Relaxed structures from a DFT study of interstitial H in amorphous Ga-Zn oxide (Ga:Zn = 1:5)

They can include metastable forms and reference structures, such as a clean host or a free molecule. Learned potentials proposed many of the starting structures, and made any amorphous part.

A periodic cell (Ga12HO78Zn60, charge -1), relaxed in HSE06:
151
Lattice="12.4306 0 0 0 12.4306 0 0 0 12.4306" pbc="T T T"
O 6.33 6.393 0.076
O 4.782 3.155 0.235
Zn 12.383 7.873 0.442
H 0.841 10.2 0.627
Zn 5.016 5.099 0.694
O 9.191 6.552 0.746
Ga 7.635 7.502 0.715
Zn 5.936 1.683 0.823
Zn 3.192 2.298 0.927
O 5.553 10.342 0.875
Zn 0.375 1.538 0.954
Ga 3.987 11.275 0.993
Zn 10.109 3.006 1.079
O 0.837 9.44 1.239
Zn 10.105 11.99 1.321
O 4.301 0.654 1.399
O 9.96 9.974 1.562
O 11.868 0.133 1.89
O 1.662 2.66 2.006
O 3.834 7.861 1.998
O 11.229 4.243 2.2
Zn 10.425 6.062 2.151
O 11.723 7.511 2.326
O 7.319 8.438 2.273
O 8.428 12.056 2.324
Zn 0.723 4.318 2.449
Zn 5.367 9.042 2.36
Zn 11.604 9.517 2.428
Zn 2.388 9.082 2.536
O 4.825 5.032 2.557
O 3.203 10.835 2.58
O 6.352 1.878 2.787
O 9.068 2.657 2.755
O 1.837 5.808 2.796
Zn 8.387 10.16 2.796
Ga 3.591 6.342 2.973
Zn 4.881 0.639 3.196
Ga 8.072 1.158 3.212
Zn 5.593 3.567 3.508
O 9.174 6.075 3.688
Zn 0.533 6.94 3.721
Ga 12.21 12.425 3.687
Zn 2.043 2.325 3.937
Zn 8.631 4.204 3.878
Zn 7.985 7.572 3.884
Zn 11.063 2.911 4.014
O 11.901 10.595 4.024
O 1.435 0.549 4.243
O 1.697 8.387 4.247
O 5.303 9.621 4.191
O 10.869 1.016 4.418
O 0.536 3.526 4.393
O 3.878 3.014 4.5
Zn 3.835 10.801 4.492
O 8.75 9.307 4.651
O 6.96 3.994 4.847
O 4.051 6.561 4.776
O 4.935 0.117 4.966
O 7.979 0.546 4.972
Zn 10.413 9.934 5.137
Zn 10.264 5.929 5.313
O 10.088 3.996 5.353
Zn 5.239 8.174 5.376
Zn 0.877 9.702 5.443
Zn 3.924 4.719 5.485
O 12.226 6.206 5.483
O 6.957 7.234 5.521
Zn 9.822 0.475 5.908
Ga 0.647 4.543 5.892
Zn 2.545 7.23 5.867
O 2.481 10.777 5.856
Ga 6.524 0.143 5.985
Zn 4.419 1.866 5.96
Zn 1.635 0.093 6.133
Zn 6.598 5.47 6.107
Zn 7.783 3.012 6.436
O 2.274 5.205 6.388
O 11.627 9.488 6.479
Zn 8.308 8.196 6.56
O 6.191 1.835 6.848
O 2.875 1.423 6.95
O 9.808 7.007 6.864
O 12.328 0.011 6.972
Zn 11.769 7.656 7.016
O 9.303 1.994 7.057
O 1.599 8.309 7.112
O 4.439 8.353 7.117
Zn 10.572 3.406 7.212
O 4.952 4.811 7.237
O 6.44 11.403 7.338
O 0.142 3.5 7.36
Zn 3.063 9.717 7.374
O 7.847 4.758 7.499
O 9.613 11.6 7.495
Zn 11.568 10.879 7.968
Zn 8.041 10.713 8.141
Zn 0.08 1.447 8.165
Zn 3.228 4.86 8.16
Zn 9.399 5.7 8.297
O 7.635 8.838 8.285
Zn 5.629 8.253 8.531
Zn 9.569 0.847 8.598
Ga 3.266 1.4 8.694
Zn 6.35 4.979 8.723
Zn 6.344 1.843 8.809
O 12.023 6.908 8.797
Zn 0.115 4.899 8.874
Zn 1.505 7.66 8.912
O 3.571 10.712 8.934
O 10.575 4.321 8.96
Zn 5.335 11.493 8.965
O 1.997 5.811 9.205
O 4.807 0.868 9.417
O 1.6 1.042 9.46
O 3.169 3.18 9.5
O 6.316 6.718 9.541
O 11.127 1.435 9.565
O 8.019 1.214 9.673
O 6.285 3.5 9.969
Zn 7.935 7.855 9.963
O 9.475 6.655 10.114
Zn 12.345 10.075 10.179
O 6.873 11.102 10.245
Ga 11.271 7.208 10.425
O 1.666 8.896 10.366
Ga 1.642 2.613 10.508
O 4.841 8.772 10.548
Ga 3.254 9.756 10.479
Zn 10.949 3.15 10.618
O 0.46 3.923 10.62
Zn 4.54 3.709 10.811
Zn 7.782 2.778 11.015
Zn 1.787 5.665 11.137
Zn 5.05 6.898 11.084
Ga 7.884 12.393 11.081
Zn 11.188 0.272 11.165
Zn 1.786 12.26 11.161
O 11.18 8.78 11.361
O 3.739 5.482 11.531
Zn 9.127 5.52 11.626
O 0.066 6.437 11.643
Zn 6.204 9.843 11.593
O 0.142 11.45 11.557
O 9.287 3.692 11.746
O 7.889 8.746 11.734
O 9.494 11.708 11.708
O 3.191 11.086 11.783
O 1.939 1.622 12.014
Zn 9.638 9.713 12.071
O 7.404 1.287 12.235
O 11.231 1.951 12.318
